Relaxed surfaces of KTe4Zr30N10Ge6Si2 (P2/m)

Miller indices refer to the conventional cell with roughly a = 33.2 Å, b = 3.5 Å, c = 8.6 Å, beta = 91.8°. A slab's termination, or an adsorbate's site, needn't be the most stable one. Unless it was free, the lattice is the bulk crystal's, which may come from another functional.

A (310) slab (24 Ge, 4 K, 40 N, 8 Si, 16 Te and 120 Zr atoms), relaxed in r2SCAN with the first 79 atoms held:
212
Lattice="8.6059 0 0 -1.0033 34.7911 0 0 0 28.5793" pbc="T T F"
Te 5.952 0.552 11.83
Ge 5.952 6.803 11.974
Si 5.953 12.579 11.967
Ge 5.953 18.405 11.976
Ge 5.951 24.252 11.991
Te 5.95 30.186 12.035
Zr 1.649 3.039 12.624
Zr 1.65 8.805 12.613
Zr 1.65 14.638 12.624
Zr 1.65 20.43 12.622
Zr 1.65 26.222 12.62
N 3.84 3.542 12.784
N 8.071 3.554 12.788
N 3.8 9.432 12.813
N 8.105 9.433 12.814
N 3.801 15.25 12.82
N 8.104 15.25 12.82
N -0.503 21.068 12.826
N 3.803 21.069 12.826
N -0.468 26.947 12.852
N 3.763 26.959 12.855
Zr 5.953 4.278 13.019
Zr 5.953 10.07 13.017
Zr 5.953 15.862 13.015
Zr 5.953 21.696 13.026
Zr 5.954 27.462 13.016
Te 1.652 0.315 13.605
Ge 1.652 6.249 13.648
Ge 1.65 12.096 13.664
Si 1.65 17.922 13.673
Ge 1.65 23.698 13.665
Te 1.651 29.948 13.81
Zr 4.315 1.723 14.055
Zr 7.598 1.734 14.058
Zr 4.249 7.521 14.054
Zr 7.657 7.521 14.055
Zr 4.268 13.336 14.06
Zr 7.637 13.336 14.06
Zr 4.239 19.161 14.068
Zr 7.666 19.16 14.068
Zr 4.24 24.995 14.08
Zr 7.664 24.988 14.077
K 7.603 32.11 14.5
Zr -0.062 4.44 14.922
Zr 3.363 4.433 14.92
Zr -0.064 10.268 14.931
Zr 3.364 10.268 14.931
Zr -0.035 16.092 14.94
Zr 3.334 16.092 14.94
Zr -0.054 21.907 14.945
Zr 3.354 21.908 14.945
Zr 0.005 27.695 14.941
Zr 3.288 27.705 14.945
Te 4.949 34.271 15.19
Ge 5.952 5.73 15.334
Si 5.953 11.506 15.327
Ge 5.953 17.332 15.336
Ge 5.951 23.179 15.351
Te 5.95 29.114 15.394
Zr 1.649 1.966 15.983
Zr 1.65 7.732 15.973
Zr 1.65 13.566 15.984
Zr 1.65 19.358 15.982
Zr 1.65 25.15 15.98
N 3.84 2.469 16.144
N 8.071 2.481 16.148
N 3.8 8.359 16.173
N 8.105 8.36 16.173
N 3.801 14.178 16.18
N 8.104 14.178 16.18
N -0.503 19.995 16.186
N 3.803 19.996 16.186
N -0.468 25.874 16.211
N 3.763 25.886 16.215
Zr 5.953 3.206 16.379
Zr 5.953 8.998 16.377
Zr 5.953 14.79 16.375
Zr 5.953 20.624 16.386
Zr 5.954 26.389 16.376
Te 5.968 30.418 7.548
Te 5.951 2.507 8.231
Zr -0.114 6.447 8.434
Zr 3.41 6.449 8.434
Zr -0.104 12.255 8.433
Zr 3.404 12.254 8.433
Zr -0.087 23.893 8.439
Zr 3.39 23.894 8.439
Zr 0.082 29.561 8.402
Zr 3.245 29.559 8.399
Ge 5.953 7.687 8.458
Si 5.953 13.431 8.54
Zr -0.053 18.098 8.475
Zr 3.353 18.099 8.475
Ge 5.953 19.262 8.467
Ge 5.954 25.16 8.49
K 3.416 34.177 8.806
Zr 1.65 9.909 9.335
Zr 1.651 21.513 9.344
Zr 1.656 27.221 9.335
Zr 1.647 4.155 9.396
Zr 1.65 15.72 9.353
N 3.751 4.703 9.572
N 8.15 4.696 9.569
N 3.766 10.527 9.565
N 8.139 10.527 9.565
N -0.465 16.345 9.579
N 3.765 16.345 9.579
N -0.472 22.155 9.567
N 3.773 22.157 9.567
N -0.422 27.981 9.625
N 3.74 27.989 9.634
Zr 5.952 5.21 9.701
Zr 5.953 16.843 9.737
Zr 5.963 28.407 9.651
Zr 5.953 11.042 9.75
Zr 5.954 22.7 9.757
Te 1.657 1.381 10.013
Ge 1.649 7.38 10.241
Ge 1.65 13.198 10.25
Te 1.69 31.217 10.152
Si 1.65 19.041 10.291
Ge 1.651 24.766 10.287
K 7.338 33.124 10.391
Zr 4.265 8.571 10.632
Zr 7.64 8.571 10.632
Zr 4.252 20.202 10.643
Zr 7.654 20.202 10.643
Zr 7.621 2.835 10.677
Zr 4.282 2.85 10.68
Zr 4.279 14.375 10.652
Zr 7.626 14.375 10.652
Zr 4.255 26.021 10.681
Zr 7.656 26.014 10.677
Zr -0.063 11.338 11.65
Zr 3.363 11.338 11.65
Zr -0.054 5.534 11.658
Zr 3.354 5.536 11.658
Zr -0.03 17.159 11.661
Zr 3.33 17.159 11.661
Zr -0.056 22.956 11.659
Zr 3.357 22.956 11.659
Zr 0.019 28.763 11.654
Zr 3.279 28.774 11.652
Ge 1.651 5.198 16.978
Ge 1.65 11.024 17.011
Si 1.65 16.846 17.004
Ge 1.65 22.625 17.024
Zr 4.242 6.479 17.336
Zr 7.662 6.481 17.337
Zr 4.273 12.27 17.338
Zr 7.633 12.27 17.338
Zr 4.24 18.089 17.346
Zr 7.666 18.089 17.346
Zr 4.25 23.892 17.345
Zr 7.654 23.885 17.343
Te 1.642 28.836 17.29
Te 0.644 34.084 17.342
Zr 4.331 0.671 17.365
Zr 7.58 0.687 17.387
Zr -0.074 3.459 18.285
Zr 3.368 3.451 18.282
Zr -0.023 15.054 18.343
Zr 3.323 15.054 18.343
Zr -0.036 26.589 18.346
Zr -0.049 9.229 18.36
Zr 3.348 9.228 18.359
Zr -0.038 20.853 18.366
Zr 3.337 20.854 18.366
Zr 3.337 26.599 18.354
Ge 5.952 4.686 18.696
Si 5.952 10.389 18.709
Ge 5.953 16.231 18.749
Ge 5.951 22.044 18.763
Te 5.028 33.051 18.872
Te 5.971 28.019 18.959
Zr 1.649 6.717 19.237
Zr 1.65 18.378 19.235
Zr 1.65 12.585 19.256
Zr 1.648 24.207 19.288
N 3.892 1.48 19.368
N 8.002 1.507 19.388
N 3.829 7.272 19.431
N 8.076 7.274 19.431
N 3.837 13.086 19.418
N 8.068 13.086 19.419
N -0.535 18.896 19.432
N 3.834 18.897 19.432
N -0.556 24.711 19.429
N 3.85 24.718 19.433
K -0.199 31.061 19.37
Zr 1.641 1.309 19.556
Zr 5.953 13.71 19.646
Zr 5.953 25.257 19.623
Zr 5.938 2.252 19.694
Zr 5.951 7.916 19.653
Zr 5.953 19.512 19.664
Ge 1.648 4.239 20.479
Ge 1.65 10.17 20.534
Zr 4.247 11.334 20.523
Zr 7.658 11.334 20.523
Si 1.65 15.994 20.456
Ge 1.65 21.724 20.542
Zr 4.22 5.528 20.556
Zr 7.683 5.535 20.559
Zr 4.196 17.171 20.565
Zr 7.71 17.17 20.565
Zr 4.18 22.972 20.572
Zr 7.721 22.97 20.573
Zr 3.33 34.655 20.559
Zr 6.544 34.736 20.648
Te 1.644 26.831 20.759
Te 0.632 34.113 21.681

A (210) slab (18 Ge, 3 K, 30 N, 6 Si, 12 Te and 90 Zr atoms), relaxed in r2SCAN with the first 58 atoms held:
159
Lattice="8.6059 0 0 -1.0033 33.8854 0 0 0 25.8781" pbc="T T F"
Zr 4.249 8.272 11.199
Zr 7.657 8.273 11.199
Zr -0.035 16.889 11.23
Zr 3.334 16.889 11.23
Zr 1.65 26.005 11.367
Te 1.652 1.057 11.466
Ge 5.953 18.163 11.501
N -0.468 26.749 11.525
N 3.763 26.761 11.528
Zr 5.954 27.278 11.638
Zr 4.315 2.504 11.774
Zr 7.598 2.514 11.776
Zr -0.064 11.093 11.799
Zr 3.364 11.093 11.799
Zr 1.65 20.242 11.943
Si 5.953 12.364 12.069
N -0.503 20.897 12.083
N 3.803 20.898 12.083
Zr 5.953 21.542 12.22
Te 1.651 29.831 12.181
Zr -0.062 5.293 12.368
Zr 3.363 5.285 12.366
Zr 1.65 14.479 12.52
Ge 5.952 6.618 12.649
N 3.801 15.107 12.653
N 8.104 15.107 12.653
Ge 1.65 23.597 12.657
K 7.603 32.05 12.653
Zr 5.953 15.736 12.787
Zr 4.24 24.929 12.941
Zr 7.664 24.921 12.939
Te 5.952 0.384 13.126
Zr 1.65 8.673 13.087
N 3.8 9.317 13.224
N 8.105 9.318 13.224
Si 1.65 17.85 13.237
Zr 5.953 9.972 13.363
Zr 4.239 19.122 13.508
Zr 7.666 19.122 13.508
Zr 0.005 27.701 13.531
Zr 3.288 27.711 13.533
Zr 1.649 2.936 13.669
N 3.84 3.453 13.779
N 8.071 3.465 13.781
Ge 1.65 12.052 13.806
Te 5.95 29.157 13.841
Zr 5.953 4.209 13.94
Zr 4.268 13.325 14.077
Zr 7.637 13.325 14.077
Zr -0.054 21.941 14.108
Zr 3.354 21.942 14.108
Ge 1.652 6.232 14.37
Ge 5.951 23.248 14.386
Zr 4.249 7.538 14.648
Zr 7.657 7.539 14.648
Zr -0.035 16.155 14.679
Zr 3.334 16.155 14.679
Zr 1.65 25.271 14.816
Te 1.65 4.208 7.368
Ge 5.952 18.66 7.892
Zr -0.056 17.489 8.021
Zr 3.356 17.489 8.021
Zr 1.644 27.015 8.069
Te 1.649 29.994 8.09
Zr 5.956 27.794 8.319
N -0.533 27.275 8.367
N 3.815 27.297 8.379
Zr 7.609 3.218 8.646
Zr -0.101 11.682 8.555
Zr 3.401 11.68 8.554
Si 5.952 12.867 8.566
Zr 1.65 21.137 8.584
Zr 4.288 3.162 8.674
K -0.4 32.721 8.748
Zr 5.953 22.027 8.784
N -0.506 21.542 8.921
N 3.806 21.543 8.922
Zr 3.498 6.014 8.999
Zr 8.424 6.04 9.003
Ge 1.652 24.422 9
Ge 5.955 7.417 9.095
Zr 1.65 15.183 9.094
N -0.461 15.848 9.276
N 3.761 15.848 9.277
Te 6.028 0.944 9.4
Zr 5.953 16.378 9.416
Zr 4.224 25.635 9.596
Zr 7.681 25.622 9.593
Zr 1.648 9.395 9.68
Si 1.65 18.686 9.693
N 3.75 10.077 9.854
N 8.155 10.079 9.854
Zr 5.952 10.588 10.01
Zr 4.245 19.751 10.014
Zr 7.661 19.75 10.014
Zr -0.036 28.479 10.131
Zr 3.341 28.503 10.127
Te 5.969 29.976 10.115
Zr 1.65 3.797 10.318
Ge 1.65 12.808 10.28
N 3.841 4.266 10.432
N 8.07 4.274 10.428
Zr 5.955 5.005 10.54
Zr 4.274 14.01 10.572
Zr 7.632 14.01 10.572
Zr -0.034 22.652 10.664
Zr 3.335 22.655 10.663
Ge 1.659 6.944 10.81
Ge 5.949 23.855 10.811
N -0.485 25.944 14.907
N 3.783 25.943 14.906
Ge 5.952 17.426 15.021
Zr 5.952 26.464 14.97
Zr 4.244 1.728 15.209
Zr 7.653 1.753 15.205
Te 1.63 0.333 15.345
Zr -0.059 10.405 15.314
Zr 3.358 10.405 15.313
Zr 1.65 19.494 15.347
N -0.5 20.146 15.49
N 3.799 20.148 15.491
Si 5.953 11.588 15.552
Zr 5.952 20.773 15.602
Zr -0.071 4.685 15.842
Zr 3.369 4.674 15.842
Zr 1.65 13.847 15.896
Te 1.575 29.279 15.878
N 3.854 14.34 16.022
N 8.052 14.34 16.023
Zr 5.953 15.026 16.216
Ge 5.951 5.749 16.26
Ge 1.647 22.946 16.349
Zr 1.649 7.994 16.447
Zr 4.252 24.098 16.356
Zr 7.642 24.085 16.353
N 3.837 8.584 16.601
N 8.067 8.586 16.602
Zr 3.304 27.082 16.629
K 7.027 31.389 16.585
Si 1.65 17.096 16.698
Zr 0.02 27.017 16.665
Zr 5.952 9.279 16.793
Zr 4.102 18.353 16.811
Zr 7.803 18.351 16.811
N 3.805 2.846 16.896
N 8.104 2.864 16.905
Te 5.947 0.202 17.189
Zr 1.643 2.618 17.185
Zr 5.955 3.202 17.285
Zr 4.256 12.695 17.29
Zr 7.649 12.694 17.29
Ge 1.65 11.544 17.392
Zr -0.186 21.221 17.368
Zr 3.483 21.224 17.368
Zr 4.199 6.987 17.885
Zr 7.705 6.988 17.884
Ge 5.949 22.355 17.906
Te 5.951 26.169 17.907
Ge 1.652 5.661 17.99

A (001) slab (12 Ge, 2 K, 20 N, 4 Si, 8 Te and 60 Zr atoms), relaxed in r2SCAN with the first 52 atoms held:
106
Lattice="3.5269 0 0 0 33.1583 0 0 0 31.7779" pbc="T T F"
Zr 1.763 23.81 12.153
Zr 0 18.271 12.302
N 1.763 27.986 12.441
Zr 1.763 12.724 12.499
N 0 22.381 12.645
Zr 0 7.172 12.665
K 1.763 0.26 12.812
N 1.763 16.84 12.812
N 0 11.298 12.979
Zr 0 26.507 12.959
Zr 1.763 20.955 13.125
N 1.763 5.693 13.183
Zr 0 15.408 13.322
Zr 1.763 9.869 13.471
Zr 0 4.361 13.696
Te 0 30.888 14.542
Zr 1.763 28.592 14.607
Ge 1.763 25.224 14.713
Zr 0 23.105 14.774
Zr 1.763 17.547 14.943
Ge 0 19.652 14.879
Si 1.763 14.101 15.047
Zr 0 12.032 15.11
Ge 0 8.604 15.214
Zr 1.763 6.518 15.277
Te 1.763 2.608 15.396
Zr 0 26.619 16.382
Zr 1.763 21.059 16.551
Zr 0 15.509 16.69
N 1.763 28.13 16.813
Zr 1.763 9.971 16.877
N 0 22.512 16.944
Zr 0 4.449 16.978
N 1.763 16.97 17.113
Zr 0 29.49 17.247
N 0 11.427 17.282
Zr 1.763 23.968 17.349
N 1.763 5.809 17.412
Zr 0 18.43 17.536
Zr 1.763 12.88 17.675
Zr 0 7.321 17.844
Te 1.763 31.331 18.83
Zr 1.763 27.422 18.949
Ge 0 25.335 19.012
Zr 0 21.907 19.116
Si 1.763 19.838 19.178
Ge 0 14.288 19.346
Zr 1.763 16.393 19.283
Ge 1.763 8.715 19.513
Zr 0 10.834 19.451
Zr 1.763 5.347 19.618
Te 0 3.052 19.684
Zr 0 26.373 7.865
Zr 1.763 20.751 8.056
Zr 0 15.264 8.2
N 1.763 27.807 8.197
N 0 22.148 8.256
Zr 1.763 9.721 8.357
N 1.763 16.613 8.45
Zr 0 4.258 8.648
N 0 11.105 8.603
N 1.763 5.556 8.696
Zr 1.763 23.637 8.672
Zr 0 29.101 8.813
Zr 0 18.129 8.932
Zr 1.763 12.575 9.047
Zr 0 7.067 9.14
Te 1.763 31.082 10.207
Ge 0 24.97 10.357
Zr 1.763 27.058 10.397
Zr 0 21.635 10.521
Si 1.763 19.538 10.554
Ge 0 13.982 10.718
Zr 1.763 16.107 10.703
Ge 1.763 8.41 10.873
Zr 0 10.561 10.853
Zr 1.763 5.136 11.021
Te 0 2.786 11.092
Zr 0 29.314 11.921
Zr 0 29.54 20.521
Zr 1.763 24.04 20.74
Zr 0 18.523 20.892
N 1.763 28.218 21.041
Zr 1.763 12.972 21.073
N 0 22.645 21.248
Zr 0 7.448 21.265
N 1.763 17.123 21.403
K 1.763 0.441 21.573
N 0 11.576 21.584
Zr 0 26.692 21.571
N 1.763 6.003 21.739
Zr 1.763 21.173 21.766
Zr 0 15.636 21.94
Zr 1.763 10.124 22.126
Zr 0 4.623 22.26
Zr 1.763 28.658 23.11
Te 0 30.92 23.189
Zr 0 23.342 23.27
Ge 1.763 25.448 23.339
Zr 1.763 17.797 23.43
Ge 0 19.888 23.505
Zr 0 12.347 23.599
Si 1.763 14.355 23.583
Zr 1.763 6.826 23.768
Ge 0 8.894 23.888
Te 1.763 3.844 24.397

A (11-1) slab (24 Ge, 4 K, 40 N, 8 Si, 16 Te and 120 Zr atoms), relaxed in r2SCAN with the first 77 atoms held:
212
Lattice="9.3005 0 0 -2.2658 33.2683 0 0 0 28.5913" pbc="T T F"
Zr 1.774 7.272 12.005
Zr 5.755 26.666 11.955
N 1.476 28.18 11.977
Zr 6.63 29.528 12.067
Zr -0.48 16.347 12.201
Zr 1.097 24.006 12.184
N 6.799 5.806 12.287
N 6.16 22.581 12.478
Zr 2.655 4.47 12.611
Zr 4.171 12.131 12.568
Zr 1.916 21.162 12.768
Zr 3.503 28.778 12.758
Ge -0.478 8.696 12.868
Ge 4.17 8.714 12.865
Zr 5.73 15.602 12.908
K 7.294 0.424 12.959
N 1.511 17.058 12.959
Zr 6.593 18.515 13.01
Ge 3.5 25.421 13.049
Zr 1.106 12.955 13.149
Ge -1.148 25.402 13.052
Zr 8.82 5.339 13.159
Zr -1.148 21.985 13.349
Zr 0.367 29.646 13.306
N 6.162 11.535 13.439
N 5.524 28.311 13.63
Zr 1.925 10.111 13.733
Zr 3.502 17.769 13.716
Zr 5.693 4.589 13.85
N 1.547 5.937 13.941
Zr 1.248 26.844 13.912
Zr 6.568 7.451 13.962
Si 3.502 14.335 14.014
Ge 8.152 14.391 14.01
Zr 5.088 21.274 14.063
N 0.844 22.724 14.104
Zr 5.907 24.175 14.148
Te 2.831 31.207 14.184
Te -1.816 31.52 14.158
Zr 8.152 10.949 14.309
Zr 0.41 18.626 14.282
Zr -1.817 27.623 14.496
N 5.493 17.2 14.584
Zr 3.502 6.777 14.672
Zr 1.274 15.774 14.886
Zr 2.833 23.45 14.859
Te 3.501 2.88 15.01
Te 8.155 3.192 14.985
Zr 5.079 10.224 15.021
N 0.841 11.676 15.064
Zr 5.898 13.125 15.105
Ge 2.833 20.009 15.159
Si 7.483 20.065 15.154
Zr 4.417 26.949 15.207
N 0.138 28.462 15.228
Zr 0.437 7.555 15.256
Zr 5.293 29.811 15.318
Zr -0.241 24.288 15.435
N 5.462 6.088 15.538
Zr 7.484 16.63 15.453
N 4.823 22.864 15.729
Zr 2.833 12.414 15.819
Zr 1.318 4.753 15.862
Zr 0.579 21.445 16.019
Zr 2.166 29.061 16.01
Ge 2.833 8.997 16.116
Ge 7.485 8.979 16.119
K 5.957 0.707 16.21
Zr 4.392 15.885 16.159
N 0.174 17.341 16.21
Zr 5.256 18.798 16.261
Ge 2.163 25.704 16.3
Ge 6.815 25.685 16.303
Zr 7.482 5.622 16.41
Zr -0.231 13.238 16.4
Zr 6.815 22.268 16.6
Zr -0.97 29.929 16.557
Te 2.04 4.555 7.345
Te 6.139 3.063 7.879
Zr 3.113 18.133 8.046
K 0.048 1.655 8.147
Zr 0.852 27.299 8.227
Zr 6.226 5.916 8.343
N 8.168 16.562 8.549
Zr 5.627 22.514 8.533
Zr 3.807 15.284 8.625
Si 0.944 19.497 8.61
Ge 5.464 19.55 8.578
Zr 3.115 6.88 8.84
Zr 7.811 9.647 8.766
Zr 8.413 12.512 8.836
Zr 7.137 26.427 8.8
Zr 0.834 16.15 8.905
N 3.527 11.31 9.001
N 2.607 28.048 8.999
Zr 2.472 23.71 9.129
Zr -1.382 29.202 9.06
Ge 5.483 8.365 9.337
Zr 5.463 11.847 9.255
N 7.944 5.587 9.379
Zr 3.965 4.13 9.531
Ge 0.939 8.425 9.49
N 7.365 22.299 9.537
Zr 4.695 28.225 9.466
Zr 7.881 18.275 9.626
Zr 3.171 20.816 9.649
Ge 0.181 25.079 9.621
Ge 4.869 25.064 9.561
Zr 7.071 15.28 9.714
Zr 0.693 5.307 9.841
N 2.839 16.817 9.802
Zr 2.447 12.77 9.927
Zr 0.082 21.704 10.019
Zr 1.688 29.464 10.249
N 7.457 11.244 10.272
Zr 3.246 9.843 10.416
N 6.806 27.982 10.44
Zr 4.859 17.554 10.528
Te 4.35 30.858 10.598
N 2.863 5.671 10.7
Ge 0.175 14.164 10.723
Zr 2.563 26.496 10.705
Te -0.462 31.431 10.664
Zr 7.044 4.241 10.754
Zr 7.856 7.265 10.759
Si 4.812 14.02 10.759
Zr 6.387 20.919 10.942
N 2.135 22.445 10.881
Zr 7.209 23.918 10.94
Zr 0.213 10.635 11.114
Zr 1.746 18.36 11.059
N 6.844 16.911 11.294
Zr -0.462 27.278 11.258
Zr 4.842 6.54 11.423
Te 0.305 2.911 11.468
Zr 2.607 15.51 11.65
Zr 4.196 23.185 11.595
Te 4.858 2.472 11.717
Zr 6.378 9.943 11.72
N 2.183 11.407 11.785
Zr 7.223 12.825 11.864
Si -0.491 19.791 11.872
Ge 4.149 19.715 11.961
N 4.838 11.812 16.655
N 4.168 28.609 16.916
Zr 0.609 10.421 17.025
Zr 2.185 17.999 16.976
Zr 4.318 4.892 17.092
N 0.199 6.266 17.184
Ge 6.831 14.712 17.243
Zr -0.081 27.135 17.162
Zr 5.266 7.758 17.264
Si 2.199 14.599 17.252
Zr 3.741 21.538 17.336
N -0.498 23.013 17.379
Zr 4.581 24.448 17.405
Te 6.166 31.922 17.43
Zr -0.893 18.914 17.468
Zr 6.804 11.242 17.586
Zr 6.133 27.878 17.708
Te 1.441 31.465 17.763
Zr 2.129 7.156 17.874
N 4.214 17.473 17.853
Zr -0.04 15.961 17.989
Zr 1.475 23.826 18.076
Zr 3.778 10.478 18.237
Zr 4.58 13.484 18.186
N -0.454 12.003 18.31
N -1.19 28.734 18.434
Te 2.114 2.997 18.492
Te 6.663 3.491 18.491
Si 6.166 20.357 18.498
Zr 3.133 27.141 18.462
Zr 8.408 7.915 18.573
Ge 1.433 20.098 18.555
N 4.171 6.455 18.681
Zr -1.566 24.594 18.747
Zr 3.959 30.099 18.661
Zr 6.269 16.911 18.794
Zr -0.051 5.02 18.946
N 3.487 23.148 18.895
N -1.048 17.585 19.132
Zr 1.627 12.734 19.17
Zr -0.704 21.736 19.17
Zr 3.9 19.102 19.327
Zr 3.188 16.048 19.381
Zr 0.881 29.097 19.397
Ge 1.438 9.282 19.595
N 3.611 12.098 19.613
Zr 7.85 13.661 19.591
Zr 7.018 30.299 19.625
Zr 6.171 6.017 19.714
Ge 6.111 9.441 19.657
Ge 0.694 26.033 19.69
N 2.85 28.772 19.659
Ge 5.433 25.973 19.754
Zr 5.5 22.621 19.875
Zr 3.067 5.248 19.999
N 8.162 6.377 19.97
Zr 8.562 10.787 20.076
Zr 0.685 17.859 20.14
N 7.461 23.093 20.147
Zr 3.841 8.055 20.244
Zr 2.555 21.846 20.329
Zr -1.589 27.491 20.283
Si 0.885 15.053 20.434
Zr 3.168 24.735 20.437
Ge 5.52 14.841 20.507
Zr 5.333 12.019 20.647
Te 4.869 31.248 21.191
K 1.701 32.535 21.281
Te -0.495 29.77 21.865

A (31-1) slab (24 Ge, 4 K, 40 N, 8 Si, 16 Te and 120 Zr atoms), relaxed in r2SCAN with the first 81 atoms held:
212
Lattice="9.3005 0 0 4.3598 34.4531 0 0 0 28.2831" pbc="T T F"
Zr 4.171 12.76 11.807
Zr 3.502 18.513 11.87
Zr 12.134 24.308 11.921
Zr 11.466 30.035 11.991
Zr 1.774 7.882 12.171
Zr 10.407 13.678 12.222
Zr 9.711 19.461 12.265
Zr 9.06 25.24 12.328
Zr 8.33 30.991 12.365
Te 9.492 3.546 12.728
N 6.799 6.495 12.724
Ge 8.823 9.443 12.75
Ge 4.17 9.461 12.743
Te 4.839 3.245 12.812
N 6.162 12.339 12.775
Si 3.502 15.197 12.811
Ge 8.152 15.251 12.796
N 5.493 18.118 12.83
Si 7.483 21.039 12.849
Te 6.147 32.991 12.848
Ge 2.833 20.985 12.864
N 4.823 23.897 12.885
Ge 6.815 26.775 12.917
Ge 11.463 26.793 12.911
N 4.186 29.741 12.936
Te 10.794 32.689 12.933
Zr 2.655 5.245 13.295
Zr 1.925 10.996 13.332
Zr 10.575 16.774 13.396
Zr 9.879 22.557 13.438
Zr 9.211 28.354 13.489
Zr 8.82 6.201 13.669
Zr 8.152 11.928 13.739
Zr 7.484 17.723 13.79
Zr 6.815 23.476 13.853
Zr 6.146 29.228 13.916
Zr 6.568 8.426 14.059
Zr 5.898 14.215 14.111
Zr 5.256 20.004 14.175
Zr 4.569 25.777 14.224
N 1.547 6.936 14.324
N 10.142 12.784 14.344
Zr 13.256 31.532 14.31
K 7.294 1.337 14.4
N 9.474 18.564 14.4
Zr 5.693 5.595 14.49
N 8.807 24.344 14.455
N 8.101 30.191 14.476
Zr 5.079 11.35 14.575
Zr 4.392 17.123 14.625
Zr 3.75 22.912 14.689
Zr 12.38 28.701 14.741
Zr 3.502 7.899 14.883
Zr 2.833 13.651 14.946
Zr 11.465 19.405 15.009
Zr 10.796 25.2 15.06
Zr 10.129 30.926 15.131
Zr 9.737 8.773 15.31
Zr 9.069 14.57 15.361
Zr 8.374 20.353 15.404
Zr 7.722 26.131 15.467
Zr 6.993 31.882 15.505
Te 8.155 4.438 15.867
N 5.462 7.386 15.864
Ge 7.485 10.334 15.889
Ge 2.833 10.352 15.883
N 4.825 13.23 15.914
Ge 6.815 16.142 15.935
Te 3.501 4.136 15.951
Si 2.165 16.088 15.951
N 4.155 19.009 15.969
Si 6.146 21.93 15.988
Ge 10.796 21.876 16.004
N 3.486 24.788 16.025
Ge 10.126 27.684 16.05
Te 4.809 33.882 15.988
Ge 5.478 27.666 16.056
N 12.149 30.632 16.075
Te 9.457 33.581 16.072
Zr 1.318 6.136 16.434
Zr 9.889 11.887 16.472
K 5.334 34.002 7.605
Zr 9.041 6.758 8.015
Zr 7.773 18.248 8.206
Zr 8.486 3.964 8.416
Zr 6.597 29.724 8.413
N 4.174 5.454 8.475
N 3.543 11.293 8.485
N 2.861 17.072 8.55
Zr 6.12 6.043 8.63
Zr 7.705 9.533 8.6
Zr 7.057 15.373 8.606
N 11.5 22.829 8.594
N 10.762 28.668 8.641
Zr 4.805 17.61 8.716
Zr 6.39 21.102 8.718
Zr 5.819 26.915 8.668
Zr 5.483 11.817 8.755
Zr 12.772 28.995 8.828
Zr 4.143 23.339 8.864
Te 1.648 2.695 9.044
Te 6.218 2.551 9.145
Zr 2.994 6.998 9.169
Zr 2.431 12.822 9.192
Zr 10.958 18.571 9.251
Zr 10.395 24.368 9.308
Ge 10.22 8.802 9.401
Zr 9.71 30.198 9.411
Te 7.562 32.254 9.439
Ge 5.408 8.513 9.462
Ge 9.507 14.388 9.472
Te 12.335 31.775 9.492
Si 4.84 14.262 9.585
Ge 4.095 20.079 9.597
Si 8.841 20.333 9.563
Ge 3.475 25.874 9.585
Ge 8.18 25.899 9.579
N 8.109 5.667 9.701
N 7.434 11.339 9.741
N 6.802 17.235 9.816
N 6.098 22.907 9.849
N 5.472 28.8 9.914
Zr 3.928 4.292 10.1
Zr 3.221 10.132 10.191
Zr 2.594 15.879 10.227
Zr 11.166 21.676 10.301
Zr 10.507 27.457 10.331
Zr 0.875 5.243 10.558
Zr 9.419 11.089 10.666
Zr 8.832 16.768 10.728
Zr 8.082 22.632 10.783
Zr 7.923 7.542 10.915
Zr 7.497 28.28 10.867
K 8.732 0.536 11.017
Zr 7.238 13.338 10.956
Zr 6.595 19.127 11.051
Zr 5.9 24.883 11.069
N 2.882 6.045 11.188
N 2.169 11.92 11.205
Zr 5.331 30.634 11.187
Zr 7.018 4.668 11.338
N 10.795 17.682 11.259
N 10.131 23.477 11.313
N 9.431 29.273 11.361
Zr 6.364 10.431 11.478
Zr 5.699 16.213 11.478
Zr 5.038 21.985 11.603
Zr 4.392 27.794 11.575
Zr 4.838 7.008 11.77
Zr 9.271 17.656 16.559
Zr 8.538 23.419 16.571
Zr 7.905 29.228 16.665
Zr 7.47 7.131 16.811
Zr 6.793 12.811 16.88
Zr 6.12 18.6 16.96
Zr 5.453 24.353 16.99
Zr 5.266 9.409 17.069
Zr 4.801 30.08 17.079
Zr 4.603 15.151 17.153
Zr 3.951 20.927 17.191
Zr 12.583 26.68 17.285
Zr 11.92 32.434 17.293
N 9.546 7.893 17.408
N 8.82 13.666 17.435
N 8.205 19.446 17.509
N 7.486 25.196 17.54
Zr 4.435 6.471 17.574
N 6.811 31.049 17.595
Zr 3.081 17.94 17.749
Zr 3.741 12.272 17.794
Zr 11.705 23.802 17.893
Zr 11.071 29.456 17.877
Zr 10.863 14.512 18.01
Zr 2.264 8.786 18.105
Zr 9.522 26.043 18.135
Zr 10.27 20.317 18.212
Zr 8.977 31.682 18.297
Zr 8.445 9.775 18.379
Zr 7.859 15.494 18.39
Zr 7.095 21.255 18.438
Zr 6.505 27 18.507
Zr 5.684 32.757 18.504
N 4.268 8.283 18.686
N 2.975 19.84 18.824
N 10.978 31.376 18.876
N 3.591 14.159 18.956
N 11.564 25.689 19.076
K 5.312 1.25 19.177
Ge 1.427 11.201 19.174
Ge 6.119 11.332 19.237
Zr 9.12 7.044 19.305
Si 10.121 16.871 19.254
Ge 5.52 17.007 19.332
Ge 9.385 22.701 19.258
Si 4.828 22.822 19.27
Te 2.219 5.682 19.416
Te 6.618 5.659 19.405
Zr 8.57 12.734 19.393
Zr 7.967 18.49 19.434
Ge 8.755 28.439 19.409
Zr 7.231 24.238 19.512
Ge 4.299 28.533 19.51
Zr 6.625 30.165 19.633
Zr 5.937 8.493 19.776
Zr 4.713 19.675 19.822
Zr 5.581 14.021 19.876
Zr 12.72 31.16 19.937
Te 12.79 34.071 19.892
Zr 4.256 25.377 19.95
Zr 3.23 15.855 20.14
Zr 11.259 27.435 20.197
Te 7.663 32.766 20.663
